Relaxed structures: Ta3Ir on amorphous Al2O3

The learned potential PET-MAD made the oxide and the electrode by melting and quenching. DFT then relaxed the atoms toward forces of 0.1 eV/Å.

A periodic stack of oxide and electrode (Al58Ir18O87Ta53), relaxed in r2SCAN:
216
Lattice="10.5 0 0 0 10.5 0 0 0 27.1793" pbc="T T T"
O 9.921 9.924 0.059
Al 2.083 2.102 0.247
O 7.42 8.053 0.217
Al 9.72 3.039 0.556
O 1.759 5.756 0.589
O 6.736 5.261 0.786
Al 0.106 6.09 0.807
O 0.924 3.016 1.207
O 3.99 4.422 1.21
O 6.082 2.612 1.391
O 2.658 9.205 1.416
O 8.808 1.625 1.474
O 9.644 4.72 1.452
O 6.439 10.3 1.616
Al 9.764 0.101 1.704
Al 4.683 9.786 1.659
O 3.074 1.825 1.83
Al 7.12 8.633 1.898
Al 2.676 5.336 1.956
O 0.188 7.445 2.042
Al 7.133 1.335 2.068
Al 4.476 2.921 2.104
O 5.329 8.173 2.134
O 0.758 0.717 2.301
Al 6.807 5.554 2.526
Al 1.754 8.132 2.488
O 8.801 9.293 2.486
O 2.932 6.88 2.827
O 7.67 7.099 2.753
Al 1.26 2.613 2.912
Al 2.371 0.311 3.047
Al 9.365 4.448 3.18
O 7.639 4.175 3.288
O 2.055 4.355 3.307
Al 9.315 7.599 3.254
O 4.146 10.403 3.29
O 5.354 5.708 3.505
Al 4.555 7.266 3.464
O 5.034 3.127 3.74
O 7.064 1.35 3.819
O 10.24 3.072 3.803
O 1.555 9.282 3.819
O 9.708 5.929 3.952
O 1.995 1.637 4.206
Al 6.842 3.05 4.457
Al 4.648 4.468 4.87
O 9.799 8.103 4.938
O 4.643 8.293 4.887
Al 2.175 4.918 5.008
Al 0.28 9.562 5.043
Al 4.695 10.086 5.022
O 9.571 0.422 5.084
Al 9.911 2.224 5.336
O 3.615 5.963 5.301
Al 7.744 0.716 5.486
O 8.186 2.517 5.606
O 3.172 3.603 5.658
O 6.113 4.102 5.726
Al 9.828 6.413 5.684
O 3.435 0.441 5.947
Al 2.46 1.989 5.896
O 6.25 10.317 5.887
O 0.93 5.645 5.95
O 0.758 2.398 6.44
O 8.564 5.484 6.418
Al 4.325 7.259 6.356
O 0.977 9.928 6.575
Al 6.908 5.071 6.932
O 5.831 6.561 6.932
O 3.631 8.525 7.321
Al 2.627 9.991 7.306
Ta 9.693 0.118 7.664
Ta 1.454 5.454 7.957
Ta 6.885 9.921 8.013
Ir 8.025 2.285 8.538
Ta 0.245 2.641 8.677
Ta 8.872 5.292 8.658
Ta 8.916 8.332 8.857
Ta 6.187 6.826 8.958
Ir 3.168 0.902 9.248
Ir 0.915 7.552 9.239
Ta 2.892 3.434 9.477
Ta 4.079 8.587 9.529
Ir 3.428 5.982 9.621
Ta 5.856 1.263 9.704
Ta 0.982 10.086 9.791
Ta 8.747 0.451 10.41
Ta 5.596 4.194 10.418
Ta 0.48 5.112 10.398
Ta 8.492 3.292 10.803
Ir 7.907 6.025 10.898
Ta 6.771 8.928 10.91
Ta 0.865 2.346 11.294
Ta 9.659 7.995 11.352
Ta 2.239 7.757 11.622
Ta 3.335 0.041 11.662
Ir 3.981 2.492 11.796
Ta 5.145 6.463 11.853
Ta 2.583 4.745 12.077
Ir 0.431 10.291 12.327
Ta 6.409 1.374 12.362
Ir 9.348 1.899 13.028
Ta 10.092 4.924 12.972
Ta 5.086 8.825 13.166
Ta 8.329 9.879 13.191
Ta 7.335 4.351 13.28
Ta 7.76 7.126 13.409
Ta 0.059 7.86 13.835
Ta 1.809 1.816 13.896
Ta 4.709 3.931 13.868
Ta 2.941 6.746 14.08
Ta 2.287 9.589 14.058
Ta 4.493 0.827 14.459
Ir 2.002 4.279 14.567
Ir 5.627 6.43 14.72
Ta 7.27 1.908 14.939
Ta 10.145 0.056 15.249
Ta 9.972 3.015 15.334
Ta 6.625 9.573 15.362
Ta 0.388 5.774 15.726
Ir 4.05 8.547 15.728
Ta 8.195 5.295 15.866
Ir 8.798 8.044 15.862
Ir 3.537 2.688 16.147
Ta 1.313 8.261 16.35
Ir 5.948 4.127 16.435
Ta 3.578 5.712 16.484
Ta 2.337 0.401 16.64
Ta 6.237 7.187 17.186
Ta 5.482 1.615 17.297
Ir 0.008 1.628 17.53
Ta 8.029 2.653 17.581
Ta 7.861 10.27 17.551
Ir 10.294 9.592 17.804
Ir 5.432 9.623 17.932
Ta 1.933 3.207 18.076
Ta 9.915 4.414 18.07
Ir 1.515 5.929 18.118
Ta 3.331 8.236 18.202
Ta 9.484 7.135 18.282
Ta 4.546 4.475 18.584
Ta 7.328 5.155 18.676
O 2.567 2.867 19.849
Al 2.718 6.169 20.145
O 3.606 7.85 20.264
Al 5.306 8.934 20.376
O 9.357 7.724 20.603
Al 8.834 4.03 20.696
O 7.16 4.825 20.674
O 4.241 5.248 20.66
O 6.973 9.802 20.756
O 6.251 7.406 20.924
O 8.149 2.336 21.164
O 10.459 3.254 21.208
Al 7.792 8.287 21.171
Al 1.637 2.576 21.303
Al 5.823 5.747 21.285
O 1.67 6.832 21.427
O 0.625 0.935 21.536
Al 7.193 0.883 21.505
Al 10.439 6.852 21.736
Al 9.626 1.724 22.016
O 9.541 5.348 21.967
Al 3.118 7.981 22.003
O 4.55 9.19 22.079
O 5.699 1.178 22.357
O 8.627 0.296 22.517
O 2.721 1.613 22.46
O 1.807 4.131 22.68
Al 1.579 0.302 22.819
O 2.048 9.119 22.794
Al 0.038 4.226 22.937
Al 4.306 1.894 23.048
O 7.761 8.211 22.966
O 6.134 5.648 23.096
O 3.479 6.688 23.243
O 4.502 3.614 23.439
O 9.998 2.617 23.538
Al 3.143 4.909 23.472
O 0.126 7.268 23.59
Al 5.192 9.837 23.593
Al 6.601 7.209 23.842
Al 8.382 9.748 23.931
Al 6.093 4.164 24.113
O 7.433 3.007 24.202
Al 1.137 8.594 24.223
O 0.676 10.341 24.349
O 6.721 10.284 24.333
O 4.223 0.682 24.433
O 5.217 8.166 24.446
O 9.837 4.881 24.583
Al 7.213 1.368 24.933
Al 9.403 6.61 24.868
Al 9.224 3.23 25.03
O 9.131 8.582 25.037
Al 3.797 7.108 25.06
O 8.811 0.733 25.172
O 3.085 5.326 25.192
O 7.501 6.472 25.206
O 2.425 8.36 25.536
Al 10.481 0.624 25.844
O 5.648 4.324 25.839
Al 4.5 1.282 26.089
O 6.148 1.82 26.215
O 0 2.399 26.194
O 3.462 2.714 26.461
O 4.745 6.604 26.538
O 1.708 0.544 26.643
O 8.346 3.447 26.637
Al 4.01 4.704 26.551
O 9.864 6.894 26.634
Al 6.524 6.57 26.753
Al 9.023 8.482 26.755
Al 2.658 9.59 26.856
Al 6.654 3.51 27.086
O 4.274 10.326 27.111

A periodic stack of oxide and electrode (Al58Ir18O87Ta53), relaxed in r2SCAN:
216
Lattice="10.5 0 0 0 10.5 0 0 0 27.3949" pbc="T T T"
O 1.806 2.139 0.042
Al 3.255 6.097 0.254
O 6.603 3.457 0.431
O 9.383 4.743 0.502
Al 0.771 0.665 0.615
Al 6.22 1.745 0.591
O 3.935 4.318 0.63
O 6.651 5.95 0.59
O 4.447 1.449 0.666
Al 3.998 10.199 0.822
O 2.162 10.01 0.931
Al 3.269 2.739 0.962
O 1.549 6.16 1.097
Al 7.719 4.678 1.215
Al 6.142 7.649 1.174
Al 1.546 8.093 1.173
O 10.22 8.299 1.403
O 4.436 6.949 1.476
Al 0.067 5.426 1.652
O 5.387 9.481 1.69
O 0.177 1.341 2.135
O 6.677 1.314 2.243
O 9.314 6.269 2.589
O 2.815 2.62 2.664
O 7.123 7.832 2.657
O 0.697 4.274 2.814
O 8.613 9.901 2.758
Al 6.79 10.016 2.78
O 7.753 4.151 2.899
O 2.317 8.1 2.85
Al 8.982 8.095 2.882
Al 1.062 2.576 3.085
Al 3.75 6.968 3.117
Al 6.989 2.616 3.424
O 3.167 5.374 3.523
Al 9.747 0.62 3.576
Al 3.606 3.714 3.878
O 5.27 2.982 4.139
Al 8.548 5.52 4.051
O 8.377 1.759 4.177
Al 1.288 5.171 4.391
Al 1.496 8.534 4.378
O 0.198 9.741 4.397
O 0.546 1.777 4.546
O 4.811 7.523 4.45
O 6.497 9.586 4.453
O 8.716 7.582 4.627
Al 6.74 7.685 4.582
O 6.928 5.803 4.843
O 10.011 4.984 4.923
O 1.432 6.861 5.02
O 2.191 3.735 5.06
O 2.635 9.182 5.551
O 3.447 1.632 5.913
Al 5.066 2.328 5.879
Al 4.059 8.148 5.921
Al 8.187 1.847 5.965
Al 1.539 2.284 5.98
O 6.467 1.284 6.053
O 8.116 3.597 6.223
Al 6.472 9.963 6.21
Al 0.039 10.137 6.269
O 8.968 0.36 6.442
Al 6.868 4.925 6.462
Al 8.842 7.705 6.538
O 7.096 8.244 6.457
Al 9.68 4.609 6.634
O 0.044 8.396 6.632
O 4.782 9.598 6.635
O 5.346 3.869 6.657
Al 3.177 0.032 6.775
O 1.385 0.646 6.881
Al 1.439 7.139 6.908
O 0.141 3.063 6.964
O 8.438 5.981 6.952
O 3.308 6.976 6.98
O 0.485 5.697 7.333
Ta 5.214 4.084 8.706
Ta 7.167 6.536 8.718
Ta 0.199 2.855 8.957
Ta 3.71 6.778 9.013
Ta 2.15 1.096 9.22
Ta 7.582 9.997 9.163
Ir 2.634 4.12 9.407
Ta 0.477 6.048 9.351
Ir 9.605 8.251 9.457
Ta 4.311 10.071 9.533
Ir 6.037 1.769 9.648
Ir 7.764 4.194 9.722
Ta 1.836 8.504 9.855
Ir 0.081 0.077 10.322
Ir 5.995 8.29 10.251
Ta 8.595 1.621 10.96
Ta 5.5 5.755 10.976
Ta 3.914 2.792 11.147
Ta 8.495 6.754 11.142
Ta 9.913 4.417 11.24
Ir 1.047 2.437 11.498
Ta 2.351 5.462 11.546
Ta 8.357 9.447 11.593
Ta 5.689 0.272 11.792
Ta 6.655 3.31 11.883
Ta 2.649 0.149 12.003
Ta 3.643 7.955 12.135
Ta 0.652 7.986 12.287
Ta 10.466 0.379 13.043
Ta 6.219 7.953 13.081
Ta 4.638 5.101 13.439
Ta 7.573 5.457 13.361
Ta 9.443 3.135 13.635
Ta 2.205 3.275 13.633
Ir 10.297 5.731 13.582
Ir 4.709 2.176 13.654
Ta 7.536 0.687 13.843
Ta 8.655 7.997 14.093
Ir 4.676 10.059 14.167
Ta 2.217 6.272 14.267
Ta 2.177 9.253 14.654
Ta 6.699 3.442 14.782
Ir 4.274 7.541 15.091
Ir 0.767 1.551 15.245
Ir 9.478 10.03 15.4
Ta 3.233 1.296 15.693
Ta 0.229 7.435 15.829
Ta 6.293 6.181 15.867
Ta 6.498 9.144 15.86
Ta 8.845 5.224 16.014
Ta 3.923 4.035 16.141
Ta 0.919 4.351 16.069
Ta 9.002 2.355 16.259
Ta 5.948 1.336 16.367
Ir 8.445 7.858 17.046
Ir 1.259 9.876 17.018
Ta 2.652 6.962 17.125
Ta 6.828 3.81 17.566
Ta 8.782 0.154 17.796
Ta 1.37 2 17.778
Ir 5.128 7.616 17.884
Ta 3.61 9.844 17.988
Ta 4.169 2.202 18.29
Ir 0.09 6.029 18.315
Ir 6.32 10.148 18.439
Ta 9.66 3.626 18.699
Ta 7.679 6.151 18.658
Ta 10.421 8.619 18.689
Ta 2.195 4.506 18.77
Ta 4.776 5.244 18.763
Ta 6.798 1.878 19.431
O 3.34 9.384 19.996
Al 9.623 0.965 20.157
Al 5.086 8.832 20.165
O 10.381 2.564 20.575
O 7.317 6.214 20.581
O 0.484 9.055 20.581
O 2.192 4.877 20.766
O 4.879 4.93 20.83
Al 0.844 6.165 20.874
Al 6.61 4.549 21.036
O 6.542 2.744 21.228
Al 2.131 9.049 21.198
O 9.299 0.1 21.654
O 9.93 6.931 21.782
O 2.117 7.349 21.754
Al 3.55 4.362 21.899
Al 9.722 8.854 21.926
Al 8.231 6.57 22.01
O 5.231 8.974 21.968
Al 0.735 2.899 22.128
O 2.539 2.882 22.359
O 8.027 8.261 22.479
O 7.076 0.519 22.554
O 2.515 10.089 22.599
O 0.335 4.524 22.666
O 7.415 5.133 22.695
Al 6.134 1.995 22.849
Al 6.763 9.367 22.893
Al 8.751 1.045 23.184
O 0.07 1.596 23.206
O 4.896 3.435 23.168
Al 4.223 9.709 23.278
O 4.672 0.95 23.45
O 3.516 5.502 23.355
Al 2.605 6.984 23.398
O 0.154 9.166 23.377
Al 3.51 2.241 23.726
O 7.674 2.568 23.729
Al 1.178 0.158 23.788
Al 7.568 4.246 24.212
Al 0.244 5.167 24.242
O 3.512 8.279 24.216
O 1.106 6.724 24.365
O 5.965 9.288 24.447
O 2.152 1.413 24.644
Al 4.487 4.695 24.646
O 8.736 0.108 24.676
O 9.072 4.89 24.934
Al 0.309 8.282 24.883
O 3.516 3.322 25.26
O 6.188 4.52 25.309
O 1.491 9.55 25.377
O 0.851 4.127 25.626
Al 1.939 2.742 25.758
Al 3.029 8.812 25.838
O 9.686 7.798 26.047
Al 6.228 9.627 26.129
Al 8.675 0.879 26.185
O 4.275 5.822 26.154
Al 9.711 4.003 26.339
O 9.305 2.401 26.521
O 4.447 9.621 26.581
O 6.918 0.714 26.725
Al 5.561 4.817 27.036
O 2.566 7.728 27.102
O 7.246 8.605 27.305
O 9.783 10.425 27.265
Al 9.15 8.73 27.358

A periodic stack of oxide and electrode (Al58Ir18O87Ta53), relaxed in r2SCAN:
216
Lattice="10.5 0 0 0 10.5 0 0 0 27.4821" pbc="T T T"
O 0.035 7.364 0.084
O 7.169 4.04 0.211
O 6.304 10.341 0.159
Al 6.212 8.622 0.275
Al 5.475 4.07 0.404
O 0.691 1.678 0.653
O 7.91 8.169 0.764
Al 0.919 3.438 0.856
Al 2.745 5.392 0.886
Al 6.071 1.298 0.987
O 4.651 8.303 1.013
O 0.716 9.604 1.193
Al 8.208 3.558 1.503
O 2.564 3.704 1.617
O 7.668 1.81 1.745
O 9.965 3.92 1.747
O 2.05 6.71 1.841
Al 0.606 7.84 1.837
Al 0.967 0.618 2.12
O 5.178 4.056 2.189
O 4.943 1.408 2.361
O 6.41 6.936 2.525
Al 3.803 2.856 2.611
O 9.619 6.899 2.557
Al 4.816 7.747 2.636
Al 8.021 7.74 2.588
O 2.527 1.036 2.797
O 7.902 4.692 2.828
Al 8.295 0.714 3.033
Al 6.224 5.222 3.049
O 10.07 0.789 3.169
Al 9.76 5.156 3.236
O 7.786 9.48 3.181
Al 4.009 0.258 3.339
O 4.046 6.392 3.458
O 1.175 8.174 3.646
O 1.102 5.143 3.666
Al 2.19 6.625 3.696
O 4.546 9.111 3.745
O 3.444 3.301 4.354
O 8.004 1.328 4.628
O 7.965 7.413 4.718
Al 1.757 3.876 4.762
O 6.098 5.356 4.777
O 4.518 0.723 4.945
O 0.453 2.729 4.883
Al 10.119 1.091 5.026
O 9.204 4.884 5.037
Al 7.893 9.144 4.996
Al 0.501 8.899 5.136
Al 4.539 6.22 5.347
O 9.47 9.767 5.347
O 1.245 0.024 5.376
Al 7.728 5.799 5.419
O 2.76 6.591 5.43
Al 4.937 9.448 5.615
Al 4.285 2.291 5.661
O 5.297 7.686 6.04
O 6.681 9.964 6.056
O 5.942 2.725 6.198
Al 10.146 3.831 6.224
Al 7.356 1.469 6.308
O 1.254 4.693 6.274
O 0.352 7.59 6.316
O 9.309 2.056 6.507
O 2.871 2.07 6.696
Al 2.213 0.338 6.799
Al 1.655 6.387 6.811
O 3.68 9.786 6.834
O 4.652 5.209 6.936
O 7.368 5.289 7.123
Al 5.984 3.973 7.562
Ta 5.976 6.857 7.939
Ta 10.16 7.949 8.268
Ta 6.724 9.77 8.421
Ta 9.822 2.103 8.452
Ta 2.261 2.327 8.669
Ta 3.722 5.267 8.86
Ta 8.64 5.422 8.926
Ta 3.959 9.868 8.859
Ir 2.145 7.501 9.104
Ta 0.782 4.639 9.396
Ta 1.236 10.161 9.401
Ir 4.846 2.664 9.463
Ta 7.273 1.853 9.593
Ta 7.582 7.757 9.991
Ta 9.046 10.192 10.011
Ta 4.758 7.513 10.268
Ta 6.16 5 10.548
Ta 0.07 7.694 10.885
Ta 0.359 2.116 10.954
Ir 8.65 3.655 10.953
Ir 3.231 1.004 11.103
Ta 3.012 3.752 11.197
Ta 5.946 10.039 11.154
Ir 2.35 6.229 11.507
Ta 2.739 9.002 11.54
Ir 8.507 6.218 11.915
Ta 5.524 2.428 12.068
Ta 0.204 4.831 12.191
Ta 8.204 1.158 12.326
Ir 8.619 8.924 12.442
Ta 0.569 10.388 12.506
Ta 6.261 7.388 12.693
Ir 4.768 5.124 12.771
Ir 1.878 2.376 13.098
Ta 7.396 4.336 13.38
Ta 3.975 0.449 13.644
Ta 3.565 7.403 13.6
Ta 0.478 7.677 13.567
Ir 6.383 9.869 13.841
Ta 9.79 2.583 14.118
Ta 2.33 4.637 14.149
Ir 9.958 5.425 14.553
Ta 4.597 3.14 14.71
Ta 9.4 10.122 14.713
Ta 8.007 7.311 14.789
Ta 6.947 1.702 14.906
Ir 2.237 9.334 14.865
Ta 5.411 5.924 15.319
Ta 1.481 1.392 15.447
Ta 5.108 8.713 15.899
Ta 2.592 6.656 16.126
Ta 7.941 4.304 16.199
Ta 10.347 7.607 16.393
Ta 4.061 0.954 16.523
Ta 0.55 4.081 16.532
Ta 9.261 1.657 16.788
Ir 7.798 9.725 16.811
Ir 3.142 3.378 16.961
Ta 2.514 9.229 17.333
Ta 7.048 7.192 17.357
Ir 0.093 10.055 17.536
Ta 6.426 2.401 17.617
Ir 5.235 4.805 17.65
Ta 1.491 1.759 18.128
Ta 4.395 7.089 18.291
Ta 5.804 10.176 18.261
Ir 9.326 3.52 18.429
Ir 9.474 6.234 18.406
Ta 1.528 5.65 18.451
Ta 8.979 8.704 18.879
Ta 7.292 5.112 19.207
Al 7.78 2.049 19.997
O 4.152 7.466 20.384
O 5.519 9.958 20.407
O 2.189 4.961 20.477
O 9.22 2.788 20.666
Al 2.669 6.611 20.784
Al 9.388 6.656 20.922
O 1.22 7.605 20.997
O 9.009 8.448 21.004
O 1.537 2.254 21.069
O 6.274 2.317 21.063
O 7.726 5.869 21.108
Al 4.374 8.959 21.241
O 2.931 10.05 21.266
O 0.108 0.134 21.424
O 7.976 0.496 21.36
Al 1.295 9.314 21.359
Al 6.26 0.612 21.461
Al 10.378 1.929 21.563
Al 2.408 3.713 21.625
O 3.836 2.621 21.755
Al 2.775 1.197 21.899
Al 9.11 9.874 22.008
Al 5.43 3.339 22.235
O 5.172 5.13 22.176
Al 6.922 5.402 22.555
O 2.829 6.517 22.608
O 9.994 6.428 22.676
O 4.764 8.418 22.894
O 7.273 3.743 22.968
O 5.585 0.474 23.059
Al 1.189 7.107 23.06
O 1.189 8.872 23.117
Al 4.541 6.565 23.221
O 10.183 2.467 23.262
O 2.149 3.796 23.422
O 2 0.916 23.464
O 6.505 6.621 23.728
O 9.424 10.035 23.753
Al 8.622 3.095 23.939
O 5.023 3.111 24.041
Al 1.305 2.349 24.346
Al 5.123 9.604 24.304
Al 0.76 10.182 24.261
Al 5.902 1.648 24.413
Al 9.644 6.053 24.422
Al 3.547 3.99 24.562
O 7.677 1.636 24.719
O 9.133 4.489 24.81
O 4.107 5.697 24.802
O 0.83 6.467 24.789
O 6.911 9.323 24.792
Al 7.072 7.56 25.06
Al 8.334 10.46 25.089
O 4.813 0.645 25.329
O 0.461 1.18 25.416
O 8.762 7.307 25.441
O 4.152 8.563 25.407
O 2.77 2.761 25.617
O 1.199 9.297 25.767
Al 4.355 6.777 26.271
Al 3.735 1.483 26.449
Al 1.12 6.488 26.514
O 6.079 7.297 26.472
Al 2.807 9.024 26.455
O 9.261 9.974 26.531
O 2.684 7.228 26.831
Al 0.656 0.194 26.944
Al 9.159 8.255 26.997
O 2.754 0.19 27.098
O 1.355 4.885 27.279
O 4.981 2.395 27.416
O 4.306 5.338 27.469

A periodic stack of oxide and electrode (Al58Ir18O87Ta53), relaxed in r2SCAN:
216
Lattice="10.5 0 0 0 10.5 0 0 0 28.2713" pbc="T T T"
O 8.129 9.977 0.016
Al 3.763 1.567 0.233
O 4.635 3.109 0.19
O 5.156 0.297 0.546
Al 2.085 5.852 0.515
O 5.647 7.834 0.531
Al 9.164 5.835 0.743
Al 4.476 9.184 0.748
Al 9.879 10.017 0.738
Al 6.267 3.448 0.794
O 8.664 4.071 0.927
Al 6.873 0.284 0.97
O 7.251 1.999 0.973
O 0.381 5.55 1.027
O 9.929 1.208 1.122
O 2.355 7.473 1.21
O 1.27 9.854 1.268
O 8.003 6.925 1.427
Al 1.293 1.241 1.613
O 5.81 4.926 1.704
Al 8.924 2.492 1.862
O 3.094 1.647 2.029
O 2.53 4.846 2.048
Al 6.214 6.703 1.959
O 9.694 8.824 2.007
O 4.114 9.252 2.469
O 6.923 9.768 2.469
O 0.41 2.876 2.597
Al 0.797 4.62 2.559
Al 4.21 4.935 2.615
O 4.459 6.643 2.847
Al 3.141 7.818 2.816
Al 8.17 8.392 2.782
Al 0.55 9.281 3.098
O 0.889 0.478 3.387
O 8.111 2.362 3.363
O 6.935 7.32 3.518
Al 3.747 2.144 3.593
Al 5.452 9.841 3.646
O 5.21 1.131 3.824
O 10.243 5.195 3.766
O 4.57 3.762 3.865
O 1.736 8.133 3.891
Al 0.678 2.006 4.215
O 9.316 8.985 4.319
Al 6.875 1.744 4.388
O 2.326 2.589 4.599
O 5.126 8.735 4.919
O 7.364 0.264 5.119
Al 6.169 7.389 5.137
O 2.374 5.689 5.207
Al 9.027 0.065 5.382
O 9.991 1.534 5.412
Al 10.056 5.096 5.481
O 6.573 2.962 5.626
Al 5.261 4.165 5.577
Al 1.696 7.245 5.569
Al 2.339 4.047 5.832
O 5.807 5.807 5.836
O 10.466 6.811 5.908
Al 9.232 8.033 5.868
O 0.576 3.734 6.095
O 7.647 7.461 6.16
O 8.538 4.814 6.345
O 3.894 3.716 6.538
O 9.635 9.521 6.71
O 1.946 8.492 6.828
Al 7.716 3.332 6.944
Al 0.034 2.244 7.114
O 1.128 0.814 7.272
Al 7.416 6.006 7.277
O 8.822 2.202 7.697
Al 0.665 9.604 7.66
O 6.549 4.281 7.896
Ir 3.612 3.132 8.634
Ta 2.912 8.249 8.712
Ta 4.609 0.358 8.789
Ta 4.919 5.74 8.872
Ta 1.935 1.314 9.085
Ir 2.317 5.785 9.09
Ta 10.198 6.504 9.343
Ir 5.624 8.514 9.353
Ta 6.228 3.192 9.679
Ta 0.592 3.712 9.73
Ta 8.334 9.001 9.658
Ta 8.983 1.683 9.912
Ta 7.408 6.422 10.102
Ta 0.529 9.46 10.359
Ta 6.553 0.296 10.622
Ir 8.602 4.229 10.748
Ir 4.33 1.829 10.923
Ta 3.059 4.165 11.037
Ta 4.53 6.989 11.201
Ta 3.306 9.797 11.281
Ta 1.878 7.096 11.385
Ta 9.544 7.393 11.822
Ta 1.244 1.336 11.861
Ta 5.755 4.685 11.898
Ir 0.47 4.845 12.134
Ta 8.891 10.329 12.29
Ta 6.778 8.221 12.413
Ta 6.954 2.323 12.609
Ir 9.558 2.518 12.623
Ir 5.313 0.066 13.04
Ta 0.992 9.162 13.066
Ta 4.083 2.732 13.319
Ta 8.428 5.106 13.276
Ta 3.415 5.423 13.627
Ta 3.681 8.165 13.668
Ta 1.325 3.273 14.03
Ta 0.786 6.515 14.147
Ta 2.806 0.522 14.25
Ir 10.485 0.677 14.528
Ta 9.066 8.114 14.601
Ir 6.228 7.094 14.723
Ta 6.03 4.459 14.773
Ta 7.347 10.298 14.786
Ta 8.322 2.54 15.122
Ir 5.574 1.756 15.287
Ta 1.563 8.74 15.853
Ta 4.715 9.736 15.987
Ta 3.484 3.315 16.12
Ir 1.639 5.177 16.116
Ta 8.613 5.29 16.09
Ta 3.855 6.848 16.189
Ta 0.265 2.639 16.471
Ta 9.569 10.182 16.76
Ta 7.235 8.125 16.934
Ta 2.01 0.665 17.001
Ir 5.846 5.604 17.258
Ta 10.004 7.398 17.293
Ta 6.298 3.227 17.502
Ta 7.061 0.497 17.576
Ir 4.523 1.278 17.768
Ir 3.366 9.143 18.085
Ir 8.75 3.135 18.164
Ir 1.994 6.881 18.212
Ta 0.478 4.663 18.331
Ir 2.245 2.908 18.749
Ta 8.037 5.632 18.677
Ta 3.718 5.029 18.812
Ta 10.383 1.271 19.001
Ta 0.898 9.237 19.041
Ta 8.604 9.153 19.215
Ta 2.904 0.671 19.752
O 9.398 5.947 20.182
Al 0.578 6.735 20.242
O 4.371 4.927 20.577
Al 10.003 4.419 20.971
O 0.686 8.352 20.961
Al 2.071 2.984 21.302
O 8.132 8.66 21.38
O 0.274 2.829 21.569
O 0.845 5.572 21.612
O 2.845 1.332 21.704
O 6.633 6.254 21.827
Al 5.032 5.481 22.032
O 8.402 1.049 22.195
O 8.69 4.075 22.216
Al 9.335 2.416 22.475
Al 1.189 8.776 22.531
Al 8.731 9.921 22.486
O 3.708 6.484 22.689
Al 7.191 7.751 22.695
O 2.826 9.412 22.792
O 2.437 3.991 22.863
Al 7.457 5.084 22.893
Al 2.076 5.749 22.886
Al 3.48 0.621 23.19
O 5.889 4.25 23.2
O 10.398 9.752 23.241
O 5.57 8.157 23.392
Al 3.813 8.066 23.527
O 1.364 7.319 23.554
O 7.678 9.286 23.795
O 3.918 2.195 23.91
O 7.952 6.407 23.987
O 9.723 2.424 24.188
O 4.568 10.322 24.348
Al 5.484 2.915 24.399
Al 6.089 9.452 24.51
Al 2.954 3.675 24.576
O 6.876 2.021 24.918
O 2.45 5.535 24.939
Al 0.045 9.732 25.009
O 10.278 5.351 25.106
Al 0.976 6.727 25.248
Al 8.512 1.701 25.307
Al 10.46 3.598 25.306
O 3.441 8.098 25.272
O 10.085 7.973 25.37
O 1.529 0.003 25.519
O 1.598 2.94 25.56
O 4.482 3.853 25.553
Al 8.848 6.597 25.551
O 9.101 0.056 25.718
Al 3.903 9.787 26.068
O 5.673 9.205 26.248
Al 3.351 6.544 26.252
Al 2.017 1.421 26.458
O 9.212 2.939 26.475
O 5.147 6.309 26.516
O 7.771 7.78 26.477
O 3.721 1.008 26.68
Al 8.779 9.169 26.85
O 1.659 7.078 26.972
Al 4.829 4.497 27.146
Al 6.102 7.67 27.053
O 8.925 5.69 27.216
O 6.607 4.146 27.437
Al 8.323 4.06 27.429
O 3.265 5.276 27.635
O 10.425 9.092 27.598
O 3.288 9.146 27.704
O 1.877 1.698 28.19
Al 1.632 8.598 28.179
